Relaxed structures: R-3m KDyS2(10-14) on Fd-3m Ge(110)

2 cells of KDyS2(10-14) on 3 of Ge(110), with [1-210] along [1-10]; the film is strained by −0.4% and −1.6% in the plane and +0.7% along its normal. The learned potential PET-MAD placed the film on the substrate, for up to three pairs of terminations. DFT then relaxed up to 6 Å on each side of the interface, with the rest of the substrate held and the rest of the film rigid, and the same atoms of each slab alone.

The interface (14 Dy, 66 Ge, 6 H, 14 K and 28 S atoms), relaxed in r2SCAN+rVV10:
128
Lattice="4.0008 0 0 0 16.974 0 0 0 56" pbc="T T F"
H 0.011 1.942 6.962
H 2.002 5.136 6.958
H 0.011 7.6 6.962
H 2.002 10.793 6.958
H 0.011 13.258 6.962
H 2.002 16.451 6.958
Ge 0.004 2.852 8.204
Ge 2.004 4.229 8.204
Ge 0.004 8.509 8.204
Ge 2.004 9.887 8.204
Ge 0.004 14.168 8.204
Ge 2.004 15.545 8.204
Ge 2.004 0.001 10.176
Ge 0.004 1.418 10.175
Ge 2.004 5.659 10.176
Ge 0.004 7.076 10.175
Ge 2.004 11.317 10.176
Ge 0.004 12.734 10.175
Ge 0.002 2.829 12.178
Ge 2.003 4.246 12.178
Ge 0.002 8.487 12.178
Ge 2.003 9.904 12.178
Ge 0.002 14.145 12.178
Ge 2.003 15.562 12.178
Ge 2 0 14.178
Ge 0 1.415 14.178
Ge 2 5.658 14.178
Ge 0 7.072 14.178
Ge 2 11.316 14.178
Ge 0 12.73 14.178
Ge 0 2.829 16.179
Ge 2 4.244 16.179
Ge 0 8.487 16.179
Ge 2 9.902 16.179
Ge 0 14.145 16.179
Ge 2 15.559 16.179
Ge 2 0 18.179
Ge 0 1.415 18.179
Ge 2 5.658 18.179
Ge 0 7.072 18.179
Ge 2 11.316 18.179
Ge 0 12.73 18.179
Ge 0 2.829 20.18
Ge 2 4.244 20.18
Ge 0 8.487 20.18
Ge 2 9.902 20.18
Ge 0 14.145 20.18
Ge 2 15.559 20.18
Ge 2 0 22.18
Ge 0 1.415 22.18
Ge 2 5.658 22.18
Ge 0 7.072 22.18
Ge 2 11.316 22.18
Ge 0 12.73 22.18
Ge 3.981 2.844 24.159
Ge 1.989 4.257 24.197
Ge 0.005 8.478 24.191
Ge 2.001 9.894 24.169
Ge 0 14.131 24.22
Ge 1.996 15.552 24.187
Ge 1.909 0.041 26.13
Ge 3.938 1.462 26.15
Ge 0.052 7.047 26.174
Ge 2.004 11.325 26.199
Ge 2.054 5.62 26.259
Ge 3.973 12.744 26.288
Ge 2.22 9.455 27.702
Ge 2.088 4.014 28.139
Ge 3.655 14.406 28.125
Ge 0.032 2.558 28.326
Ge 1.7 15.896 28.29
Ge 0.229 8.233 28.378
S 2.571 5.05 30.304
S 3.274 13.399 30.345
K 0.876 10.856 30.684
Dy 0.648 6.793 31.014
K 1.308 2.276 31.147
Dy 1.228 15.215 31.085
S 2.685 8.582 31.414
S 3.246 16.961 31.453
S 0.839 6.495 33.75
S 1.08 14.947 33.826
K 2.93 4.126 34.042
K 2.993 12.575 33.995
Dy 2.867 8.393 34.074
Dy 3.061 16.834 34.099
S 1.028 1.749 34.286
S 0.894 10.245 34.272
S 2.961 8.332 36.826
S 2.961 16.819 36.826
Dy 0.96 1.717 37.023
K 0.96 5.961 37.023
Dy 0.96 10.204 37.023
K 0.96 14.448 37.023
S 2.96 3.591 37.222
S 2.96 12.078 37.222
S 0.961 1.686 39.779
S 0.961 10.173 39.779
Dy 2.961 3.558 39.976
K 2.961 7.802 39.976
Dy 2.961 12.045 39.976
K 2.961 16.289 39.976
S 0.959 5.432 40.176
S 0.959 13.919 40.176
S 2.961 3.527 42.732
S 2.961 12.014 42.732
K 0.96 1.156 42.929
Dy 0.96 5.399 42.929
K 0.96 9.643 42.929
Dy 0.96 13.886 42.929
S 2.96 7.273 43.129
S 2.96 15.76 43.129
S 0.961 5.383 45.708
S 0.961 13.87 45.708
K 2.963 3.039 45.9
Dy 2.96 7.222 45.9
K 2.963 11.526 45.9
Dy 2.96 15.71 45.9
S 0.959 0.64 45.984
S 0.959 9.127 45.984
Dy 0.959 0.746 48.63
Dy 0.959 9.233 48.63
S 2.962 7.325 48.654
S 2.962 15.812 48.654
S 2.962 2.475 49.023
K 0.965 4.901 49.031
S 2.962 10.962 49.023
K 0.965 13.388 49.031

The strained slab of R-3m KDyS2(10-14) alone (14 Dy, 14 K and 28 S atoms), relaxed in r2SCAN+rVV10:
56
Lattice="4.0008 0 0 0 16.974 0 0 0 32" pbc="T T F"
K 0.938 2.244 6.95
S 2.937 4.682 6.961
K 0.938 10.731 6.95
S 2.937 13.169 6.961
S 2.937 8.31 7.335
S 2.937 16.797 7.335
Dy 0.936 6.412 7.367
Dy 0.936 14.899 7.367
S 0.936 6.508 9.992
S 0.936 14.995 9.992
K 2.937 4.103 10.085
Dy 2.937 8.41 10.086
K 2.937 12.59 10.085
Dy 2.937 16.897 10.086
S 0.936 1.755 10.272
S 0.936 10.242 10.272
S 2.937 8.353 12.849
S 2.937 16.84 12.849
Dy 0.936 1.738 13.046
K 0.936 5.982 13.046
Dy 0.936 10.225 13.046
K 0.936 14.469 13.046
S 2.936 3.612 13.246
S 2.936 12.099 13.246
S 0.937 1.707 15.802
S 0.937 10.194 15.802
Dy 2.936 3.579 15.999
K 2.937 7.822 15.999
Dy 2.936 12.066 15.999
K 2.937 16.309 15.999
S 0.935 5.453 16.199
S 0.935 13.94 16.199
S 2.937 3.548 18.756
S 2.937 12.035 18.756
K 0.936 1.177 18.952
Dy 0.936 5.42 18.952
K 0.936 9.664 18.952
Dy 0.936 13.907 18.952
S 2.936 7.294 19.152
S 2.936 15.781 19.152
S 0.937 5.404 21.731
S 0.937 13.891 21.731
K 2.938 3.06 21.923
Dy 2.936 7.243 21.923
K 2.938 11.547 21.923
Dy 2.936 15.73 21.923
S 0.935 0.661 22.007
S 0.935 9.148 22.007
Dy 0.935 0.767 24.653
S 2.938 7.346 24.677
Dy 0.935 9.254 24.653
S 2.938 15.833 24.677
S 2.937 2.496 25.047
S 2.937 10.983 25.047
K 0.941 4.922 25.054
K 0.941 13.409 25.054
